Relaxed surfaces of IGeTe2Sb (P321)

Miller indices refer to the conventional cell with roughly a = 11.2 Å, c = 21.4 Å. A slab's termination, or an adsorbate's site, needn't be the most stable one. Unless it was free, the lattice is the bulk crystal's, which may come from another functional.

A (0001) slab (14 Ge, 14 I, 14 Sb and 28 Te atoms), relaxed in r2SCAN+rVV10:
70
Lattice="11.2159 0 0 -5.6079 9.7132 0 0 0 32.3354" pbc="T T F"
Te 6.405 0.922 7.16
Te -0.796 2.312 7.165
Te 3.204 3.706 7.16
Te 7.215 5.086 7.16
Te 0 6.475 7.165
Te 4.004 7.868 7.165
Te -3.208 9.247 7.165
Sb 5.608 3.238 8.828
Sb 8.81 0.456 8.858
Sb 1.598 1.856 8.858
Sb -1.594 4.626 8.862
Sb 2.398 6.02 8.862
Sb 6.416 7.401 8.858
Sb -0.805 8.78 8.862
Te 0 0 10.894
Te 4.005 1.39 10.901
Te 8.01 2.773 10.901
Te 0.812 4.166 10.888
Te 4.81 5.55 10.901
Te -2.406 6.927 10.888
Te 1.594 8.333 10.888
Ge -0.817 2.317 12.539
Ge 4.01 7.847 12.539
Ge -3.193 9.263 12.539
Ge 6.417 0.935 12.562
Ge 3.209 3.688 12.562
Ge 7.198 5.09 12.562
Ge 0 6.475 12.604
I 8.819 0.512 14.307
I 1.642 1.819 14.307
I 6.363 7.382 14.307
I 5.608 3.238 14.36
I -1.578 4.639 14.353
I 2.38 6.027 14.353
I -0.802 8.761 14.353
I 4.806 0.953 17.983
I 0.755 2.332 18.028
I 7.988 3.686 17.983
I 4.03 5.075 17.983
I 0 6.475 17.976
I -3.966 7.894 18.028
I 3.211 9.201 18.028
Ge 5.608 3.238 19.731
Ge 2.415 0.45 19.797
Ge 9.618 1.866 19.797
Ge 1.59 4.623 19.773
Ge -2.399 6.025 19.773
Ge 4.791 7.397 19.797
Ge 0.809 8.778 19.773
Te 0 0 21.442
Te 7.201 1.38 21.448
Te 3.202 2.787 21.448
Te -0.798 4.163 21.435
Te 6.42 5.547 21.448
Te 2.402 6.94 21.435
Te -1.603 8.323 21.435
Sb 4.803 0.933 23.473
Sb 0.808 2.312 23.477
Sb 8.006 3.693 23.473
Sb 4.014 5.087 23.473
Sb 0 6.475 23.508
Sb -4.01 7.857 23.477
Sb 3.202 9.257 23.477
Te 2.4 0.466 25.171
Te 9.612 1.845 25.171
Te 5.608 3.238 25.171
Te 1.607 4.628 25.175
Te -2.404 6.008 25.175
Te 4.812 7.402 25.171
Te 0.797 8.791 25.175

A (0001) slab (14 Ge, 14 I, 14 Sb and 28 Te atoms), relaxed in r2SCAN+rVV10:
70
Lattice="11.2159 0 0 -5.6079 9.7132 0 0 0 32.1942" pbc="T T F"
I 0.787 2.313 7.148
I 0 6.475 7.148
I -3.998 7.875 7.148
I 3.211 9.238 7.148
I 4.808 0.94 7.151
I 7.998 3.694 7.151
I 4.018 5.079 7.151
Ge 2.416 0.45 8.923
Ge 9.618 1.867 8.923
Ge 5.608 3.238 8.901
Ge 1.584 4.617 8.929
Ge -2.401 6.033 8.929
Ge 4.79 7.396 8.923
Ge 0.818 8.776 8.929
Te 0 0 10.593
Te 7.216 1.388 10.597
Te 3.202 2.77 10.597
Te -0.814 4.171 10.578
Te 6.406 5.555 10.597
Te 2.403 6.922 10.578
Te -1.588 8.333 10.578
Sb 4.811 0.934 12.637
Sb 0.798 2.321 12.6
Sb 8.001 3.7 12.637
Sb 4.011 5.079 12.637
Sb -3.997 7.862 12.6
Sb 3.199 9.244 12.6
Sb 0 6.475 12.665
Te 2.392 0.498 14.296
Te 9.588 1.823 14.296
Te 1.589 4.631 14.344
Te -2.392 6.022 14.344
Te 4.843 7.392 14.296
Te 0.803 8.774 14.344
Te 5.608 3.238 14.353
Te 0 6.475 17.841
Te 6.411 0.94 17.85
Te -0.765 2.321 17.898
Te 3.216 3.691 17.85
Te 7.196 5.083 17.85
Te 3.98 7.89 17.898
Te -3.216 9.215 17.898
Sb 5.608 3.238 19.529
Sb 8.807 0.469 19.594
Sb 1.611 1.852 19.594
Sb -1.597 4.634 19.558
Sb 2.393 6.014 19.558
Sb 6.406 7.392 19.594
Sb -0.797 8.779 19.558
Te 0 0 21.601
Te 4.02 1.38 21.616
Te 8.01 2.791 21.616
Te 0.798 4.158 21.597
Te 4.794 5.542 21.616
Te -2.406 6.943 21.597
Te 1.608 8.325 21.597
Ge 6.426 0.937 23.265
Ge -0.818 2.317 23.271
Ge 3.207 3.68 23.265
Ge 7.191 5.096 23.265
Ge 0 6.475 23.294
Ge 4.01 7.846 23.271
Ge -3.192 9.263 23.271
I 8.819 0.475 25.046
I 1.61 1.838 25.046
I 5.608 3.238 25.046
I -1.59 4.634 25.044
I 2.39 6.019 25.044
I 6.395 7.4 25.046
I -0.8 8.773 25.044
